Relaxed structures from a DFT study of Cl on O's site next to a vacancy of Zr in ZrO2 (P21/c)

They can include metastable forms and reference structures, such as a clean host or a free molecule. Learned potentials proposed many of the starting structures, and made any amorphous part.

A periodic cell (ClO95Zr47, charge -1), relaxed in HSE06:
143
Lattice="-4.2653 -10.3944 -5.2491 4.2653 -10.3944 5.2491 -11.1837 5.1972 5.2491" pbc="T T T"
Zr -3.401 -10.18 -3.719
O -4.975 -9.027 -2.702
O -4.764 -11.72 -2.634
O -4.448 -6.51 -2.492
O -2.613 -14.705 -1.809
O -2.659 -9.538 -1.827
O -2.625 -4.348 -1.776
Zr -6.056 -5.42 -1.499
Zr -6.116 -10.494 -1.411
O -7.766 -9.505 -1.442
Zr -3.847 -13.204 -1.11
Zr -8.997 -8.025 -1.079
Zr -3.803 -8.004 -1.066
O -7.208 -12.152 -0.899
O -2.143 -12.087 -0.815
O -12.379 -6.919 -0.798
O -7.248 -6.877 -0.761
O -2.07 -6.947 -0.827
O -2.111 -17.315 -0.713
O -0.255 -19.519 -0.097
O -5.386 -14.329 -0.139
O -0.237 -14.324 -0.098
O -5.363 -9.121 -0.052
O -0.218 -9.125 -0.145
O -5.344 -3.994 -0.105
O -10.536 -3.925 -0.132
O -0.225 -3.939 -0.12
O -10.552 -9.14 -0.034
O -4.92 -11.642 0.106
O -4.895 -6.487 0.13
O -10.089 -6.441 0.124
O -3.068 -13.875 0.759
O -3.031 -8.689 0.799
O -13.383 -3.489 0.807
O -8.196 -3.491 0.783
O -3.09 -3.308 0.911
O -8.293 -8.561 0.958
Zr -1.233 -2.53 0.98
Zr -1.241 -17.899 1.136
Zr -6.497 -12.774 1.078
Zr -1.356 -12.765 1.085
Zr -11.633 -7.586 1.109
Zr -6.523 -7.563 1.129
Zr -1.325 -7.583 1.084
Zr -11.643 -2.392 1.083
Zr -6.465 -2.328 1.099
Cl -3.127 0.091 1.208
Zr -4.251 -15.378 1.524
Zr -9.409 -10.16 1.543
Zr 0.905 -10.18 1.506
Zr -9.393 -4.958 1.514
Zr -4.256 -4.978 1.53
Zr 0.943 -5.01 1.544
Zr 0.913 -15.329 1.557
Zr -4.244 -10.176 1.567
O -2.517 -16.484 1.84
O -2.545 -11.3 1.848
O -7.665 -11.24 1.782
O -12.891 -6.105 1.832
O -7.68 -6.044 1.841
O -2.502 -6.045 1.782
O -7.723 -0.893 1.84
O -5.818 -14.248 2.482
O -0.677 -14.225 2.514
O -11 -9.062 2.548
O -5.839 -9.059 2.529
O -0.644 -9.067 2.453
O -10.987 -3.875 2.485
O -5.825 -3.917 2.491
O -0.631 -3.894 2.487
O -5.3 -16.882 2.742
O -5.375 -11.726 2.731
O -0.178 -11.71 2.687
O -0.213 -6.561 2.746
O -10.533 -6.536 2.736
O -5.355 -6.537 2.736
O -10.524 -1.355 2.732
O -5.987 1.454 2.67
O -10.518 -11.738 2.761
O -5.481 -1.462 2.793
O -8.639 -14.726 3.426
O -3.468 -14.665 3.4
O -3.503 -9.491 3.411
O -8.652 -4.3 3.424
O -3.51 -4.345 3.43
O -8.681 0.856 3.432
O -8.681 -9.555 3.483
O 1.65 -9.514 3.455
Zr -6.908 -15.822 3.7
Zr -6.934 -10.607 3.723
Zr -12.091 -5.409 3.705
Zr -6.923 -5.401 3.718
Zr -1.807 -5.437 3.733
Zr -12.085 -0.235 3.692
Zr -6.853 -0.196 3.676
Zr -12.091 -10.625 3.756
Zr -1.761 -10.61 3.755
Zr -9.833 -13.231 4.139
Zr 0.4 -8.027 4.125
Zr -4.71 -2.812 4.12
Zr -9.79 2.375 4.117
Zr -4.685 -13.196 4.153
Zr 0.41 -13.155 4.152
Zr -9.848 -8.013 4.152
Zr -4.678 -8.011 4.163
Zr -9.811 -2.798 4.154
O 2.225 -12.173 4.41
O -8.127 -12.141 4.423
O -8.131 -6.914 4.44
O -2.988 -6.894 4.444
O -3.101 -12.006 4.486
O -8.138 -1.682 4.493
O -1.178 -9.018 4.988
O -6.274 -9.124 5.135
O -6.264 -3.929 5.131
O -0.771 -11.807 5.185
O -10.978 -6.454 5.337
O -10.925 3.939 5.334
O -10.922 -11.637 5.384
O -5.839 -11.65 5.365
O -5.801 -6.452 5.359
O -0.619 -6.463 5.372
O -5.78 -1.26 5.389
O -10.95 -1.25 5.366
O -3.941 -8.685 6.049
O -9.104 -8.64 6.076
O -9.081 -3.479 6.055
O -3.936 -3.466 6.059
O -9.103 1.71 6.054
O 1.232 -8.691 6.208
Zr -7.359 -7.572 6.34
Zr -7.351 -2.378 6.335
Zr -2.145 -7.677 6.374
Zr -5.13 -10.18 6.776
Zr -5.092 -4.996 6.769
O -8.568 -11.268 7.056
O -8.55 -6.061 7.064
O -3.391 -6.103 7.07
O -8.577 -0.921 7.135
O -6.725 -9.062 7.754
O -6.69 -3.876 7.76
O -6.226 -6.542 7.972
Zr -7.81 -5.415 8.954

A periodic cell (ClO95Zr47, charge -3), relaxed in HSE06:
143
Lattice="-4.2653 -10.3944 -5.2491 4.2653 -10.3944 5.2491 -11.1837 5.1972 5.2491" pbc="T T T"
Zr -3.377 -10.179 -3.737
O -4.964 -9.089 -2.682
O -4.48 -6.563 -2.524
O -4.507 -11.731 -2.42
O -2.605 -14.675 -1.835
O -7.781 -9.525 -1.821
O -2.599 -9.496 -1.831
O -2.669 -4.349 -1.814
Zr -6.069 -5.464 -1.55
Zr -6.06 -10.613 -1.498
Zr -3.806 -13.216 -1.07
Zr -8.971 -8.025 -1.092
Zr -3.812 -8.031 -1.096
O -2.101 -17.261 -0.763
O -7.262 -12.106 -0.791
O -2.127 -12.071 -0.773
O -12.386 -6.905 -0.795
O -7.24 -6.948 -0.803
O -2.101 -6.925 -0.805
O -5.383 -14.323 -0.125
O -0.246 -14.316 -0.111
O -10.523 -9.138 -0.12
O -5.401 -9.136 -0.091
O -0.21 -9.121 -0.12
O -5.415 -3.955 -0.123
O -0.249 -3.952 -0.097
O -10.497 -3.943 -0.123
O -0.136 -19.421 0.043
O -10.059 -6.47 0.124
O -4.916 -6.461 0.1
O -4.946 -11.66 0.157
O -3.045 -3.451 0.732
O -3.051 -13.888 0.806
O -8.211 -8.673 0.825
O -3.081 -8.685 0.802
O -13.243 -3.578 0.773
O -8.213 -3.448 0.827
Zr -1.302 -18.027 1.069
Zr -6.521 -12.796 1.103
Zr -1.33 -12.748 1.081
Zr -11.658 -7.574 1.095
Zr -6.488 -7.574 1.105
Zr -1.334 -7.599 1.098
Zr -11.646 -2.388 1.088
Zr -6.503 -2.355 1.107
Zr -1.26 -2.382 1.172
Zr -4.247 -15.383 1.532
Zr 0.904 -15.371 1.508
Zr -9.414 -10.182 1.549
Zr -4.271 -10.182 1.547
Zr 1.047 -10.147 1.548
Zr -9.401 -4.98 1.523
Zr -4.228 -4.961 1.506
Zr 0.928 -4.979 1.513
Zr -4.238 0.216 1.517
O -2.552 -16.488 1.841
O -7.691 -11.284 1.83
O -2.572 -11.297 1.833
O -2.529 -6.072 1.809
O -7.652 -6.03 1.765
O -7.693 -0.853 1.808
O -2.532 -0.91 1.827
O -12.803 -6.098 1.866
O -5.804 -14.253 2.504
O -0.708 -14.278 2.502
O -5.843 -9.054 2.52
O -0.825 -9.051 2.497
O -10.963 -9.024 2.515
O -10.955 -3.855 2.507
O -5.805 -3.855 2.488
O -0.659 -3.862 2.518
O -5.822 1.344 2.501
O -0.234 -11.757 2.72
O -10.473 -6.51 2.745
O -5.337 -6.529 2.702
O -0.212 -6.523 2.737
O -10.516 -1.323 2.747
O -5.379 -1.327 2.74
O -5.339 -16.936 2.76
O -10.512 -11.666 2.768
O -5.378 -11.732 2.766
O 1.545 -9.366 3.298
O -8.607 -14.712 3.417
O -3.503 -14.72 3.448
O -8.677 -9.562 3.449
O -3.531 -9.533 3.439
O -8.65 -4.335 3.435
O -3.474 -4.289 3.383
O -8.664 0.927 3.406
Zr -6.934 -15.816 3.716
Zr -12.076 -10.609 3.742
Zr -6.955 -10.632 3.746
Zr -1.773 -10.585 3.696
Zr -12.061 -5.41 3.73
Zr -6.932 -5.43 3.71
Zr -1.782 -5.428 3.722
Zr -12.088 -0.215 3.73
Zr -6.96 -0.19 3.714
Zr 0.338 -13.281 4.117
Cl 2.405 -11.898 4.094
Zr -4.714 -8.009 4.148
Zr 0.467 -8.035 4.127
Zr -9.832 -2.803 4.144
Zr -9.918 2.471 4.137
Zr -9.888 -13.28 4.152
Zr -4.685 -13.203 4.157
Zr -9.822 -7.996 4.151
Zr -4.705 -2.829 4.156
O -8.024 -7.055 4.271
O -2.965 -12.115 4.448
O -2.978 -6.922 4.421
O -8.116 -1.689 4.41
O -8.133 -12.125 4.455
O -6.262 -9.143 5.145
O -1.117 -9.146 5.14
O -6.275 -3.932 5.093
O -10.974 -6.473 5.334
O -5.78 -6.445 5.285
O -5.801 -11.658 5.377
O -0.64 -11.674 5.353
O -10.937 -11.623 5.363
O -0.69 -6.432 5.384
O -10.954 -1.26 5.359
O -5.793 -1.261 5.374
O -10.782 3.769 5.61
O -3.946 -8.667 6.036
O -3.927 -3.513 6.012
O -9.09 -3.38 6.011
O -9.035 1.649 6.024
O -9.103 -8.663 6.062
O 1.207 -8.689 6.055
Zr -2.234 -7.565 6.346
Zr -7.349 -7.529 6.349
Zr -7.345 -2.375 6.363
O -8.489 -5.971 6.597
Zr -5.162 -10.142 6.794
Zr -5.202 -5.004 6.818
O -8.584 -11.295 7.074
O -3.367 -6.054 7.055
O -8.564 -0.884 7.093
O -6.557 -3.722 7.682
O -6.774 -9.09 7.776
O -6.033 -6.654 7.83

A periodic cell (ClO95Zr47, charge -1), relaxed in DD-r2SCAN (20.6% exact exchange):
143
Lattice="-4.2734 -10.3983 -5.2344 4.2734 -10.3983 5.2344 -11.1317 5.1992 5.2344" pbc="T T T"
Zr -3.409 -10.19 -3.707
O -4.986 -9.03 -2.686
O -4.75 -11.722 -2.627
O -4.437 -6.516 -2.494
O -2.631 -14.732 -1.785
O -2.679 -9.566 -1.8
O -2.639 -4.368 -1.754
Zr -6.043 -5.418 -1.495
Zr -6.113 -10.497 -1.4
O -7.794 -9.562 -1.371
Zr -3.843 -13.202 -1.109
Zr -8.978 -8.022 -1.075
Zr -3.8 -8.003 -1.064
O -7.167 -12.189 -0.916
O -2.122 -12.117 -0.835
O -2.051 -6.973 -0.847
O -12.332 -6.943 -0.814
O -7.211 -6.917 -0.785
O -2.095 -17.341 -0.726
O -0.263 -19.529 -0.091
O -5.376 -14.337 -0.131
O -0.243 -14.332 -0.095
O -0.226 -9.13 -0.139
O -5.338 -3.992 -0.101
O -10.517 -3.93 -0.124
O -0.233 -3.943 -0.113
O -10.53 -9.145 -0.033
O -5.357 -9.124 -0.045
O -4.9 -11.642 0.1
O -4.877 -6.483 0.122
O -10.053 -6.442 0.115
O -3.072 -13.857 0.777
O -3.037 -8.666 0.817
O -13.362 -3.464 0.826
O -8.19 -3.467 0.802
O -3.094 -3.289 0.927
O -8.292 -8.525 0.991
Zr -1.233 -2.529 0.985
Zr -1.231 -17.912 1.13
Zr -6.472 -12.785 1.077
Zr -1.346 -12.775 1.08
Zr -11.595 -7.594 1.106
Zr -6.502 -7.572 1.129
Zr -1.316 -7.59 1.08
Zr -11.606 -2.398 1.081
Zr -6.436 -2.333 1.095
Cl -3.121 0.097 1.222
Zr -4.233 -15.388 1.519
Zr 0.915 -15.339 1.548
Zr -9.373 -10.168 1.531
Zr 0.908 -10.187 1.499
Zr -9.361 -4.965 1.509
Zr -4.239 -4.985 1.524
Zr 0.942 -5.015 1.538
Zr -4.226 -10.184 1.562
O -2.49 -16.474 1.816
O -2.512 -11.278 1.818
O -7.616 -11.217 1.752
O -12.831 -6.082 1.806
O -7.628 -6.014 1.809
O -2.47 -6.021 1.754
O -7.675 -0.869 1.812
O -5.799 -14.252 2.482
O -0.675 -14.232 2.511
O -10.966 -9.064 2.544
O -5.819 -9.059 2.529
O -0.639 -9.07 2.451
O -10.954 -3.872 2.485
O -5.802 -3.915 2.489
O -0.629 -3.891 2.487
O -5.272 -16.892 2.729
O -10.47 -11.743 2.744
O -5.344 -11.733 2.718
O -0.16 -11.719 2.673
O -0.195 -6.566 2.73
O -10.485 -6.539 2.72
O -5.321 -6.541 2.721
O -10.477 -1.355 2.718
O -5.954 1.456 2.659
O -5.443 -1.462 2.775
O -8.621 -14.755 3.436
O -3.463 -14.699 3.412
O -3.494 -9.518 3.421
O -3.503 -4.372 3.44
O -8.632 -4.328 3.436
O -8.653 0.838 3.44
O -8.661 -9.586 3.492
O 1.647 -9.535 3.459
Zr -6.875 -15.823 3.69
Zr -12.041 -10.623 3.742
Zr -6.9 -10.605 3.713
Zr -1.737 -10.609 3.745
Zr -12.041 -5.405 3.695
Zr -6.887 -5.397 3.706
Zr -1.784 -5.433 3.72
Zr -12.036 -0.229 3.684
Zr -6.81 -0.192 3.66
Zr -9.791 -13.23 4.126
Zr -4.66 -13.197 4.142
Zr 0.425 -13.156 4.139
Zr -9.803 -8.012 4.134
Zr 0.417 -8.028 4.113
Zr -9.768 -2.794 4.14
Zr -4.677 -2.807 4.106
Zr -9.748 2.379 4.106
Zr -4.65 -8.009 4.15
O -8.069 -12.17 4.389
O 2.244 -12.188 4.386
O -3.056 -12.038 4.447
O -8.071 -6.943 4.402
O -2.944 -6.919 4.407
O -8.08 -1.704 4.458
O -1.156 -9.025 4.984
O -6.243 -9.131 5.127
O -6.231 -3.932 5.121
O -0.741 -11.804 5.17
O -5.795 -11.653 5.344
O -10.917 -6.454 5.314
O -5.758 -6.452 5.338
O -10.892 -1.248 5.344
O -10.872 3.942 5.317
O -10.864 -11.64 5.36
O -0.589 -6.465 5.351
O -5.736 -1.259 5.365
O -3.922 -8.664 6.05
O -9.071 -8.619 6.076
O -9.048 -3.457 6.054
O -3.918 -3.443 6.063
O -9.071 1.733 6.056
O 1.236 -8.685 6.219
Zr -7.313 -7.58 6.322
Zr -7.304 -2.382 6.315
Zr -2.114 -7.681 6.355
Zr -5.055 -5.001 6.749
Zr -5.088 -10.188 6.757
O -8.501 -11.247 7.016
O -3.34 -6.082 7.03
O -8.483 -6.043 7.025
O -8.511 -0.899 7.095
O -6.681 -9.062 7.739
O -6.649 -3.874 7.743
O -6.172 -6.546 7.945
Zr -7.752 -5.412 8.929

A periodic cell (ClO95Zr47, charge -3), relaxed in DD-r2SCAN (20.6% exact exchange):
143
Lattice="-4.2734 -10.3983 -5.2344 4.2734 -10.3983 5.2344 -11.1317 5.1992 5.2344" pbc="T T T"
Zr -3.383 -10.189 -3.728
O -4.966 -9.087 -2.67
O -4.466 -6.566 -2.523
O -4.495 -11.735 -2.422
O -2.62 -14.706 -1.808
O -7.781 -9.552 -1.796
O -2.616 -9.526 -1.804
O -2.686 -4.379 -1.789
Zr -6.045 -10.613 -1.494
Zr -6.055 -5.462 -1.544
Zr -3.799 -13.216 -1.068
Zr -8.949 -8.024 -1.089
Zr -3.805 -8.029 -1.093
O -2.079 -17.295 -0.786
O -7.224 -12.134 -0.809
O -2.101 -12.102 -0.792
O -7.204 -6.975 -0.818
O -2.078 -6.954 -0.827
O -12.334 -6.932 -0.812
O -5.372 -14.331 -0.12
O -0.247 -14.326 -0.105
O -10.497 -9.144 -0.113
O -5.392 -9.143 -0.084
O -0.214 -9.131 -0.115
O -5.404 -3.958 -0.116
O -0.252 -3.957 -0.091
O -10.472 -3.946 -0.118
O -0.143 -19.437 0.041
O -4.921 -11.664 0.149
O -10.02 -6.469 0.116
O -4.893 -6.461 0.095
O -3.042 -3.431 0.74
O -3.054 -13.87 0.823
O -8.201 -8.65 0.847
O -3.083 -8.664 0.82
O -13.221 -3.551 0.796
O -8.204 -3.424 0.847
Zr -1.294 -18.039 1.066
Zr -6.495 -12.806 1.1
Zr -1.317 -12.758 1.077
Zr -11.617 -7.581 1.092
Zr -6.465 -7.58 1.107
Zr -1.321 -7.608 1.093
Zr -11.603 -2.394 1.083
Zr -6.477 -2.363 1.105
Zr -1.25 -2.386 1.163
Zr -4.228 -15.395 1.526
Zr 0.908 -15.383 1.503
Zr -9.381 -10.193 1.545
Zr -4.253 -10.19 1.542
Zr 1.067 -10.162 1.54
Zr -9.367 -4.987 1.518
Zr -4.21 -4.969 1.502
Zr 0.931 -4.987 1.509
Zr -4.221 0.211 1.511
O -7.605 -6.005 1.743
O -2.518 -16.472 1.816
O -7.642 -11.262 1.804
O -2.539 -11.278 1.806
O -12.744 -6.077 1.839
O -2.495 -6.052 1.781
O -2.501 -0.889 1.797
O -7.641 -0.83 1.781
O -5.782 -14.257 2.502
O -0.703 -14.28 2.502
O -5.82 -9.056 2.52
O -10.927 -9.026 2.514
O -0.811 -9.048 2.494
O -10.919 -3.855 2.504
O -5.786 -3.857 2.49
O -0.653 -3.857 2.515
O -5.8 1.345 2.499
O -5.305 -16.946 2.744
O -0.212 -11.763 2.703
O -10.426 -6.517 2.73
O -5.303 -6.531 2.69
O -0.19 -6.528 2.722
O -10.467 -1.327 2.731
O -5.341 -1.331 2.725
O -10.464 -11.677 2.753
O -5.343 -11.74 2.751
O 1.538 -9.415 3.314
O -8.585 -14.741 3.427
O -3.519 -9.56 3.448
O -3.462 -4.311 3.388
O -8.637 0.901 3.416
O -3.495 -14.751 3.46
O -8.661 -9.598 3.467
O -8.632 -4.365 3.452
Zr -6.897 -15.818 3.703
Zr -12.022 -10.609 3.731
Zr -6.919 -10.631 3.736
Zr -1.749 -10.585 3.684
Zr -12.01 -5.407 3.719
Zr -6.902 -5.43 3.711
Zr -1.756 -5.427 3.71
Zr -12.037 -0.211 3.719
Zr -6.92 -0.188 3.704
Cl 2.451 -11.948 4.019
Zr -9.846 -13.282 4.14
Zr 0.351 -13.281 4.103
Zr -4.655 -13.203 4.144
Zr -9.774 -7.994 4.137
Zr -4.684 -8.007 4.135
Zr 0.486 -8.041 4.112
Zr -9.789 -2.798 4.132
Zr -4.675 -2.827 4.144
Zr -9.869 2.47 4.125
O -7.957 -7.099 4.225
O -8.07 -12.156 4.42
O -2.917 -12.146 4.414
O -2.934 -6.945 4.388
O -8.053 -1.721 4.373
O -1.1 -9.152 5.13
O -6.232 -9.146 5.141
O -6.241 -3.934 5.087
O -0.606 -11.677 5.33
O -10.876 -11.63 5.343
O -10.908 -6.475 5.316
O -5.732 -6.448 5.266
O -10.895 -1.257 5.335
O -5.752 -11.658 5.354
O -0.656 -6.435 5.36
O -5.748 -1.26 5.352
O -10.725 3.773 5.582
O -3.923 -8.65 6.035
O -3.906 -3.494 6.014
O -9.07 -3.341 6.024
O -8.999 1.671 6.027
O 1.21 -8.669 6.057
O -9.072 -8.627 6.075
Zr -2.2 -7.572 6.327
Zr -7.3 -7.538 6.333
Zr -7.299 -2.383 6.346
O -8.383 -5.914 6.502
Zr -5.117 -10.152 6.773
Zr -5.167 -5.011 6.801
O -8.51 -11.27 7.028
O -3.316 -6.036 7.016
O -8.49 -0.856 7.05
O -6.519 -3.725 7.669
O -6.724 -9.094 7.759
O -5.977 -6.663 7.803

A periodic cell (ClO95Zr47, charge -1), relaxed in r2SCAN:
143
Lattice="-4.2817 -10.4501 -5.2588 4.2817 -10.4501 5.2588 -11.1779 5.2251 5.2588" pbc="T T T"
Zr -3.416 -10.237 -3.726
O -5.001 -9.074 -2.699
O -4.76 -11.783 -2.638
O -4.445 -6.548 -2.503
O -2.639 -14.808 -1.789
O -2.685 -9.617 -1.803
O -2.646 -4.39 -1.758
Zr -6.061 -5.451 -1.501
Zr -6.13 -10.554 -1.409
O -7.821 -9.613 -1.386
Zr -3.858 -13.271 -1.117
Zr -9.009 -8.068 -1.084
Zr -3.814 -8.048 -1.07
O -7.194 -12.25 -0.921
O -2.058 -7.011 -0.854
O -2.129 -12.181 -0.844
O -12.374 -6.98 -0.822
O -7.235 -6.955 -0.794
O -2.102 -17.429 -0.734
O -0.267 -19.625 -0.093
O -5.398 -14.41 -0.133
O -0.247 -14.403 -0.097
O -0.23 -9.176 -0.14
O -10.558 -3.951 -0.127
O -5.361 -4.013 -0.103
O -0.237 -3.962 -0.114
O -10.571 -9.19 -0.035
O -5.38 -9.171 -0.047
O -4.914 -11.7 0.101
O -10.083 -6.474 0.116
O -4.891 -6.515 0.124
O -3.084 -13.923 0.786
O -3.05 -8.706 0.827
O -13.409 -3.479 0.834
O -8.22 -3.481 0.809
O -3.107 -3.302 0.936
O -8.319 -8.572 0.994
Zr -1.237 -2.539 0.991
Zr -1.232 -17.998 1.138
Zr -6.495 -12.844 1.084
Zr -1.351 -12.835 1.088
Zr -11.635 -7.627 1.113
Zr -6.524 -7.606 1.135
Zr -1.32 -7.624 1.087
Zr -11.646 -2.405 1.089
Zr -6.459 -2.342 1.102
Cl -3.126 0.097 1.219
Zr -4.252 -15.461 1.523
Zr -9.41 -10.215 1.537
Zr 0.907 -10.233 1.504
Zr -9.399 -4.985 1.514
Zr -4.257 -5.006 1.528
Zr 0.942 -5.035 1.544
Zr 0.915 -15.41 1.554
Zr -4.246 -10.231 1.567
O -2.501 -16.554 1.819
O -7.647 -11.273 1.759
O -2.524 -11.33 1.822
O -12.877 -6.109 1.809
O -7.659 -6.044 1.813
O -2.481 -6.048 1.758
O -7.704 -0.871 1.816
O -5.825 -14.323 2.492
O -0.684 -14.302 2.522
O -5.847 -9.103 2.539
O -0.649 -9.115 2.463
O -10.999 -3.891 2.496
O -5.83 -3.932 2.499
O -0.639 -3.912 2.498
O -11.011 -9.108 2.554
O -5.291 -16.979 2.741
O -5.363 -11.792 2.731
O -0.162 -11.777 2.688
O -10.522 -6.573 2.734
O -5.341 -6.573 2.734
O -0.196 -6.6 2.744
O -10.514 -1.362 2.732
O -5.983 1.46 2.669
O -10.507 -11.803 2.758
O -5.46 -1.466 2.788
O -3.48 -14.777 3.432
O -3.513 -9.571 3.444
O -8.654 -14.83 3.455
O -8.694 -9.633 3.511
O 1.648 -9.583 3.479
O -8.666 -4.352 3.455
O -3.519 -4.395 3.459
O -8.688 0.839 3.46
Zr -6.902 -15.906 3.709
Zr -6.927 -10.663 3.733
Zr -1.794 -5.465 3.739
Zr -12.086 -5.437 3.715
Zr -6.915 -5.428 3.726
Zr -12.083 -0.235 3.703
Zr -6.838 -0.198 3.681
Zr -12.087 -10.681 3.763
Zr -1.747 -10.664 3.764
Zr -9.832 -13.3 4.143
Zr 0.41 -8.072 4.132
Zr -4.7 -2.825 4.123
Zr -9.789 2.387 4.124
Zr -4.683 -13.268 4.159
Zr 0.418 -13.225 4.156
Zr -9.845 -8.056 4.153
Zr -4.674 -8.054 4.168
Zr -9.81 -2.812 4.157
O 2.244 -12.25 4.403
O -8.104 -12.231 4.407
O -8.106 -6.978 4.42
O -2.961 -6.958 4.423
O -3.07 -12.103 4.462
O -8.115 -1.715 4.473
O -1.171 -9.073 5.008
O -6.263 -3.952 5.143
O -0.745 -11.861 5.2
O -6.276 -9.177 5.15
O -10.96 -6.485 5.341
O -10.915 3.964 5.342
O -10.904 -11.696 5.386
O -5.818 -11.71 5.37
O -5.782 -6.484 5.364
O -0.595 -6.497 5.376
O -10.935 -1.253 5.37
O -5.761 -1.264 5.39
O -9.11 -8.66 6.108
O -3.945 -8.703 6.083
O -9.088 -3.472 6.087
O -3.94 -3.458 6.095
O -9.11 1.745 6.089
O 1.222 -8.708 6.263
Zr -7.336 -2.39 6.346
Zr -2.127 -7.717 6.386
Zr -7.345 -7.613 6.354
Zr -5.118 -10.234 6.787
Zr -5.082 -5.022 6.778
O -8.54 -11.301 7.046
O -8.523 -6.071 7.055
O -3.36 -6.11 7.057
O -8.55 -0.901 7.124
O -6.719 -9.106 7.774
O -6.686 -3.893 7.777
O -6.202 -6.579 7.983
Zr -7.79 -5.442 8.973

A periodic cell (ClO95Zr47, charge -3), relaxed in r2SCAN:
143
Lattice="-4.2817 -10.4501 -5.2588 4.2817 -10.4501 5.2588 -11.1779 5.2251 5.2588" pbc="T T T"
Zr -3.393 -10.236 -3.748
O -4.983 -9.133 -2.686
O -4.476 -6.601 -2.534
O -4.503 -11.794 -2.433
O -2.628 -14.783 -1.812
O -7.805 -9.601 -1.802
O -2.623 -9.577 -1.808
O -2.692 -4.403 -1.794
Zr -6.063 -10.67 -1.499
Zr -6.073 -5.494 -1.55
Zr -3.813 -13.287 -1.075
Zr -8.981 -8.068 -1.096
Zr -3.818 -8.073 -1.1
O -2.085 -17.385 -0.795
O -7.249 -12.197 -0.817
O -2.107 -12.165 -0.802
O -12.377 -6.969 -0.82
O -7.229 -7.012 -0.826
O -2.083 -6.991 -0.835
O -5.395 -14.403 -0.121
O -0.252 -14.399 -0.107
O -10.537 -9.19 -0.115
O -5.414 -9.188 -0.087
O -0.216 -9.177 -0.116
O -10.514 -3.966 -0.12
O -5.427 -3.979 -0.118
O -0.255 -3.978 -0.092
O -0.149 -19.536 0.035
O -10.052 -6.5 0.118
O -4.907 -6.493 0.096
O -4.935 -11.721 0.15
O -3.053 -3.447 0.747
O -3.066 -13.937 0.831
O -3.095 -8.704 0.827
O -13.27 -3.565 0.804
O -8.231 -8.692 0.854
O -8.233 -3.44 0.854
Zr -1.297 -18.125 1.073
Zr -6.517 -12.865 1.107
Zr -1.322 -12.818 1.084
Zr -11.657 -7.614 1.1
Zr -6.487 -7.614 1.113
Zr -1.325 -7.642 1.101
Zr -11.645 -2.401 1.09
Zr -6.5 -2.37 1.111
Zr -1.254 -2.393 1.168
Zr -4.247 -15.467 1.531
Zr 0.908 -15.454 1.509
Zr -9.417 -10.238 1.549
Zr -4.271 -10.236 1.547
Zr 1.067 -10.208 1.545
Zr -9.404 -5.007 1.523
Zr -4.228 -4.989 1.506
Zr 0.931 -5.007 1.514
Zr -4.24 0.216 1.516
O -7.635 -6.035 1.748
O -2.529 -16.552 1.82
O -7.672 -11.316 1.809
O -2.55 -11.331 1.809
O -12.79 -6.103 1.842
O -2.506 -6.081 1.786
O -2.512 -0.892 1.803
O -7.671 -0.832 1.785
O -0.712 -14.351 2.511
O -5.809 -14.328 2.513
O -10.972 -9.071 2.525
O -5.848 -9.1 2.531
O -0.82 -9.093 2.506
O -10.965 -3.873 2.516
O -5.813 -3.875 2.5
O -0.662 -3.876 2.525
O -5.827 1.352 2.51
O -0.214 -11.821 2.716
O -10.463 -6.55 2.745
O -5.322 -6.565 2.704
O -0.19 -6.562 2.736
O -10.504 -1.334 2.745
O -5.36 -1.339 2.739
O -5.325 -17.031 2.757
O -5.362 -11.799 2.764
O -10.501 -11.737 2.766
O 1.544 -9.466 3.332
O -8.622 -14.817 3.447
O -3.479 -4.336 3.408
O -8.672 0.904 3.437
O -3.511 -14.827 3.48
O -8.694 -9.646 3.486
O -3.536 -9.61 3.468
O -8.666 -4.387 3.471
Zr -6.925 -15.901 3.722
Zr -1.758 -10.642 3.703
Zr -6.929 -5.46 3.727
Zr -1.765 -5.458 3.729
Zr -12.055 -5.438 3.739
Zr -12.082 -0.216 3.739
Zr -6.948 -0.193 3.723
Zr -12.068 -10.666 3.75
Zr -6.946 -10.688 3.756
Cl 2.452 -12.011 4.04
Zr 0.345 -13.351 4.12
Zr 0.48 -8.086 4.129
Zr -9.83 -2.816 4.149
Zr -9.913 2.48 4.141
Zr -9.889 -13.351 4.158
Zr -4.679 -13.273 4.161
Zr -4.707 -8.051 4.152
Zr -9.817 -8.038 4.154
O -7.995 -7.13 4.246
Zr -4.698 -2.846 4.161
O -8.105 -12.219 4.437
O -2.935 -12.208 4.431
O -2.951 -6.982 4.405
O -8.087 -1.733 4.389
O -6.272 -3.955 5.111
O -6.265 -9.191 5.163
O -1.113 -9.199 5.153
O -10.951 -6.507 5.343
O -5.756 -6.48 5.292
O -10.917 -11.687 5.369
O -5.776 -11.715 5.381
O -0.612 -11.734 5.355
O -0.662 -6.467 5.386
O -10.937 -1.263 5.361
O -5.771 -1.265 5.378
O -10.767 3.796 5.606
O -3.928 -3.508 6.047
O -9.111 -8.67 6.105
O -3.945 -8.69 6.067
O 1.209 -8.712 6.087
O -9.107 -3.357 6.055
O -9.039 1.684 6.061
Zr -7.333 -7.572 6.364
Zr -2.214 -7.604 6.359
Zr -7.33 -2.389 6.376
O -8.423 -5.945 6.539
Zr -5.146 -10.198 6.803
Zr -5.196 -5.031 6.829
O -3.339 -6.064 7.045
O -8.55 -11.324 7.058
O -8.529 -0.858 7.079
O -6.561 -3.748 7.705
O -6.761 -9.137 7.795
O -6.006 -6.692 7.842
